Relaxed structures: Cmc21 Y3GaO6(110) on C2/m AlNbO4(20-1)

2 cells of Y3GaO6(110) on 3 of AlNbO4(20-1), with [1-1-2] along [132]; the film is strained by +4.4% and +4.4% in the plane and −3.4% along its normal. The learned potential PET-MAD placed the film on the substrate, for up to three pairs of terminations. DFT then relaxed up to 6 Å on each side of the interface, with the rest of the substrate held and the rest of the film rigid, and the same atoms of each slab alone.

The interface (24 Al, 12 Ga, 24 Nb, 168 O and 36 Y atoms), relaxed in r2SCAN+rVV10:
264
Lattice="5.6323 7.3836 0 -5.6323 7.3836 0 0 0 56" pbc="T T F"
O -3.754 5.112 7.344
O 0.001 5.112 7.344
O 3.756 5.112 7.344
Nb -1.876 5.038 8.063
Nb 1.879 5.038 8.063
Nb 0.002 12.422 8.063
O -1.877 3.496 8.96
O 1.877 3.496 8.96
O 0 10.88 8.96
O -1.881 6.371 9.225
O 1.874 6.371 9.225
O -0.003 13.755 9.225
O 0 1.669 9.892
O -1.877 9.052 9.892
O 1.878 9.052 9.892
Al -3.755 9.456 10.113
Al 0 9.456 10.113
Al 3.755 9.456 10.113
Al 0.001 0.053 10.793
Al -1.876 7.437 10.793
Al 1.879 7.437 10.793
O -3.754 7.761 10.992
O 0 7.761 10.992
O 3.755 7.761 10.992
O -1.878 2.94 11.701
O 1.877 2.94 11.701
O -1.878 5.833 11.745
O 1.877 5.833 11.745
O 0 10.323 11.701
O -0.001 13.217 11.745
O 0 0.974 12.583
O -1.878 8.357 12.583
O 1.877 8.357 12.583
Nb -1.877 4.42 12.842
Nb 1.878 4.42 12.842
Nb 0 11.804 12.842
Nb -3.755 8.455 13.133
Nb 0 8.455 13.133
Nb 3.754 8.455 13.133
O 0 4.503 13.403
O -1.877 11.887 13.403
O 1.877 11.887 13.403
O -3.755 7.04 14.23
O 0 7.04 14.23
O 3.755 7.04 14.23
O -1.877 2.557 14.259
O 1.877 2.557 14.259
O 0 9.941 14.259
O -1.877 5.062 14.932
O 1.877 5.062 14.932
O 0 12.446 14.932
Al -3.755 5.431 15.108
Al 0 5.431 15.108
Al 3.755 5.431 15.108
Al -1.877 3.363 15.916
Al 1.877 3.363 15.916
Al 0 10.747 15.916
O 0 3.732 16.093
O -1.877 11.116 16.093
O 1.877 11.116 16.093
O -3.755 6.237 16.766
O 0 6.237 16.766
O 3.755 6.237 16.766
O -3.755 9.138 16.795
O 0 9.138 16.795
O 3.755 9.138 16.795
O -1.877 4.29 17.623
O 1.877 4.29 17.623
O 0 11.674 17.623
Nb -3.755 7.725 17.898
Nb 0 7.725 17.898
Nb 3.755 7.725 17.898
Nb 0 4.408 18.175
Nb -1.877 11.792 18.175
Nb 1.877 11.792 18.175
O 0 0.459 18.451
O -1.877 7.843 18.451
O 1.877 7.843 18.451
O 0 2.995 19.279
O -3.755 5.896 19.308
O 0 5.896 19.308
O 3.755 5.896 19.308
O -1.877 10.379 19.279
O 1.877 10.379 19.279
O -3.755 8.401 19.981
O 0 8.401 19.981
O 3.755 8.401 19.981
Al 0 1.387 20.158
Al -1.877 8.77 20.158
Al 1.877 8.77 20.158
Al -3.755 6.702 20.965
Al 0 6.702 20.965
Al 3.755 6.702 20.965
O -1.877 7.071 21.142
O 1.877 7.071 21.142
O 0 14.455 21.142
O 0 2.193 21.815
O -3.755 5.094 21.844
O 0 5.094 21.844
O 3.755 5.094 21.844
O -1.877 9.576 21.815
O 1.877 9.576 21.815
O -3.752 7.641 22.675
O 0 7.624 22.672
O 3.755 7.632 22.672
Nb 0.002 3.685 22.941
Nb -1.886 11.068 22.935
Nb 1.878 11.066 22.943
Nb 0.001 0.358 23.224
Nb -1.876 7.724 23.228
Nb 1.878 7.733 23.222
O 1.868 3.737 23.455
O -1.877 3.783 23.505
O 0.002 11.166 23.48
O -1.884 6.3 24.319
O 1.876 6.304 24.304
O 1.879 9.24 24.341
O 0.013 13.684 24.28
O -1.848 9.136 24.448
O -0.021 1.749 24.475
O 0.031 4.322 25.025
O -1.914 11.723 24.972
O 1.875 11.832 25.077
Al -0.063 12.112 25.222
Al -1.825 4.699 25.258
Al 1.88 4.691 25.285
Al 1.848 10.144 25.916
Al 0.022 2.704 26.028
Al -1.845 10.094 25.991
O 1.916 3.042 26.174
O -1.908 3.128 26.206
O -0.005 10.55 26.156
O -0.644 13.116 26.712
O -1.33 5.744 26.777
O 1.842 5.674 26.842
O 1.739 8.707 26.963
O -3.899 6.927 27.143
O -1.643 8.873 27.398
O -0.091 1.584 27.478
Nb -2.144 7.079 27.627
Nb -0.111 14.462 27.742
Nb 1.957 7.165 27.853
O 3.656 7.472 28.642
O 0.724 7.372 29.25
O -1.908 6.99 29.503
O 0.271 14.047 29.538
Y -0.978 2.054 29.718
Y -0.809 9.199 29.766
O -0.138 3.995 29.872
O -0.046 11.167 30.016
Ga -1.068 5.429 30.484
Ga -0.829 12.732 30.515
O 2.989 5.363 30.702
O -2.783 5.131 30.99
Y -3.773 7.224 31.218
O -2.519 9.317 31.154
O 3.082 9.284 31.203
Y 1.82 7.279 31.3
O 0.317 1.607 31.385
Y 1.579 3.64 31.622
O 0.301 8.902 31.604
Y 1.515 10.955 31.768
O 0.132 5.831 31.858
O 0.205 13.13 32.028
O -2.593 7.128 33.065
O 3.067 7.106 33.097
Y -1.249 1.825 33.154
Y -1.301 9.212 33.167
O -2.561 11.166 33.426
O 0.276 3.517 33.521
O -2.514 3.731 33.511
O 0.223 10.857 33.636
Y -1.046 5.401 33.783
Y -1.047 12.785 33.837
O 0.108 0.169 34.385
O 0.102 7.501 34.39
Ga -3.685 7.363 34.575
Ga 1.948 7.369 34.587
O -2.726 8.886 35.1
O 2.907 8.886 35.1
Y 1.765 3.515 35.209
Y 1.765 10.898 35.209
O -2.929 5.999 35.606
O 2.703 5.999 35.606
O -0.113 5.199 36.002
O -0.113 12.583 36.002
Y -1.051 7.684 36.399
Y 4.581 7.684 36.399
O 0.087 2.313 36.507
O 0.087 9.696 36.507
Ga -0.862 3.849 37.071
Ga -0.862 11.232 37.071
O -2.709 3.663 37.227
O -2.709 11.047 37.227
Y -3.852 5.77 37.8
Y 1.78 5.77 37.8
O -2.577 7.701 38.001
O 3.055 7.701 38.001
O -5.368 7.381 38.143
O 0.264 7.381 38.143
Y -4.103 9.364 38.417
Y 1.529 9.364 38.417
O 0.18 4.12 38.608
O 0.18 11.504 38.608
O -2.635 5.436 39.657
O 2.997 5.436 39.657
Y -1.287 7.573 39.848
Y 4.345 7.573 39.848
O -2.552 9.557 40.123
O 3.08 9.557 40.123
O 0.238 1.854 40.265
O 0.238 9.237 40.265
Y -1.035 3.785 40.468
Y -1.035 11.169 40.468
O 0.107 5.892 41.038
O 0.106 13.275 41.038
Ga -3.678 5.707 41.195
Ga 1.954 5.707 41.195
O -2.726 7.242 41.758
O 2.907 7.242 41.758
Y -3.867 9.255 41.867
Y 1.765 9.255 41.867
O -2.929 4.356 42.264
O 2.703 4.356 42.264
O -0.113 3.555 42.66
O -0.113 10.939 42.66
Y -1.051 6.041 43.057
Y 4.581 6.041 43.057
O 0.087 0.669 43.166
O 0.087 8.053 43.166
Ga -0.862 2.205 43.729
Ga -0.862 9.589 43.729
O -2.715 9.422 43.887
O 2.918 9.422 43.887
Y 1.811 4.154 44.499
Y 1.811 11.538 44.499
O -2.562 6.061 44.648
O 3.07 6.061 44.648
O 0.283 5.787 44.844
O 0.283 13.171 44.844
Y -4.08 7.726 45.059
Y 1.552 7.726 45.059
O 0.231 2.447 45.218
O 0.231 9.831 45.218
O -2.501 3.893 46.315
O -2.501 11.277 46.315
Y -1.231 5.894 46.58
Y 4.401 5.894 46.58
O -2.416 7.929 46.63
O 3.216 7.929 46.63
Y -1.023 2.354 47.058
Y -1.023 9.738 47.058
O -5.307 7.712 47.161
O 0.326 7.712 47.161
O 0.245 4.149 47.605
O 0.245 11.532 47.605
Ga 2.057 4.065 47.941
Ga 2.057 11.448 47.941
O -2.818 5.717 48.367
O 2.814 5.717 48.367
Y -3.576 7.762 48.377
Y 2.057 7.762 48.377
O -2.902 9.85 48.645
O 2.73 9.85 48.645

The strained slab of Cmc21 Y3GaO6(110) alone (12 Ga, 72 O and 36 Y atoms), relaxed in r2SCAN+rVV10:
120
Lattice="5.6323 7.3836 0 -5.6323 7.3836 0 0 0 33.6" pbc="T T F"
O -0.092 7.089 7.301
O -0.093 14.472 7.301
Y -0.773 1.791 7.564
O -0.011 3.835 7.574
Y -0.773 9.175 7.563
O -0.012 11.219 7.574
Ga -0.766 5.489 8.009
Ga -0.767 12.873 8.01
O -2.582 5.404 8.346
O 3.049 5.403 8.347
O -2.503 9.214 8.779
O 3.129 9.215 8.78
Y -3.852 7.202 8.896
Y 1.781 7.202 8.897
O 0.391 1.629 9.304
O 0.391 9.013 9.304
Y 1.572 3.659 9.362
Y 1.571 11.042 9.363
O 0.304 5.662 9.633
O 0.303 13.046 9.633
O -2.601 7.105 10.73
O 3.031 7.104 10.73
Y -1.272 1.826 10.877
Y -1.272 9.209 10.877
O -2.539 3.756 11.096
O -2.539 11.14 11.096
O 0.246 3.492 11.282
O 0.246 10.875 11.282
Y -1.02 5.397 11.445
Y -1.02 12.781 11.445
O 0.093 0.134 12.046
O 0.093 7.518 12.046
Ga -3.688 7.354 12.234
Ga 1.944 7.354 12.234
O -2.73 8.882 12.765
O 2.902 8.882 12.765
Y 1.761 3.511 12.874
Y 1.761 10.894 12.874
O -2.933 5.995 13.271
O 2.699 5.995 13.271
O -0.117 5.195 13.668
O -0.117 12.578 13.668
Y -1.055 7.68 14.064
Y 4.577 7.68 14.064
O 0.083 2.309 14.173
O 0.083 9.692 14.173
Ga -0.867 3.844 14.736
Ga -0.867 11.228 14.736
O -2.713 3.659 14.893
O -2.713 11.043 14.893
Y -3.857 5.766 15.465
Y 1.776 5.765 15.465
O -2.582 7.697 15.666
O 3.051 7.697 15.666
O -5.372 7.376 15.809
O 0.26 7.376 15.809
Y -4.107 9.359 16.083
Y 1.525 9.359 16.083
O 0.175 4.116 16.273
O 0.175 11.499 16.273
O -2.639 5.432 17.322
O 2.993 5.432 17.322
Y -1.291 7.569 17.514
Y 4.341 7.569 17.514
O -2.556 9.553 17.789
O 3.076 9.553 17.789
O 0.234 1.849 17.93
O 0.234 9.233 17.93
Y -1.039 3.781 18.134
Y -1.039 11.165 18.134
O 0.102 5.888 18.703
O 0.102 13.271 18.703
Ga -3.682 5.703 18.86
Ga 1.95 5.703 18.86
O -2.73 7.238 19.424
O 2.902 7.238 19.424
Y -3.872 9.251 19.533
Y 1.761 9.251 19.533
O -2.933 4.351 19.929
O 2.699 4.351 19.929
O -0.117 3.551 20.326
O -0.117 10.935 20.326
Y -1.055 6.037 20.722
Y 4.577 6.037 20.722
O 0.083 0.665 20.831
O 0.083 8.048 20.831
Ga -0.867 2.201 21.394
Ga -0.867 9.584 21.394
O -2.719 9.418 21.552
O 2.914 9.418 21.552
Y 1.807 4.15 22.165
Y 1.807 11.534 22.165
O -2.566 6.057 22.313
O 3.066 6.057 22.313
O 0.279 5.783 22.51
O 0.279 13.167 22.51
Y -4.085 7.722 22.725
Y 1.548 7.722 22.725
O 0.226 2.443 22.883
O 0.227 9.827 22.883
O -2.505 3.889 23.98
O -2.505 11.273 23.98
Y -1.235 5.89 24.245
Y 4.397 5.89 24.245
O -2.42 7.925 24.295
O 3.212 7.925 24.295
Y -1.028 2.35 24.723
Y -1.028 9.734 24.723
O -5.311 7.707 24.826
O 0.321 7.707 24.826
O 0.24 4.144 25.271
O 0.24 11.528 25.271
Ga 2.053 4.061 25.606
Ga 2.053 11.444 25.606
O -2.822 5.713 26.032
O 2.81 5.713 26.032
Y -3.58 7.758 26.042
Y 2.052 7.758 26.042
O -2.906 9.846 26.311
O 2.726 9.846 26.311
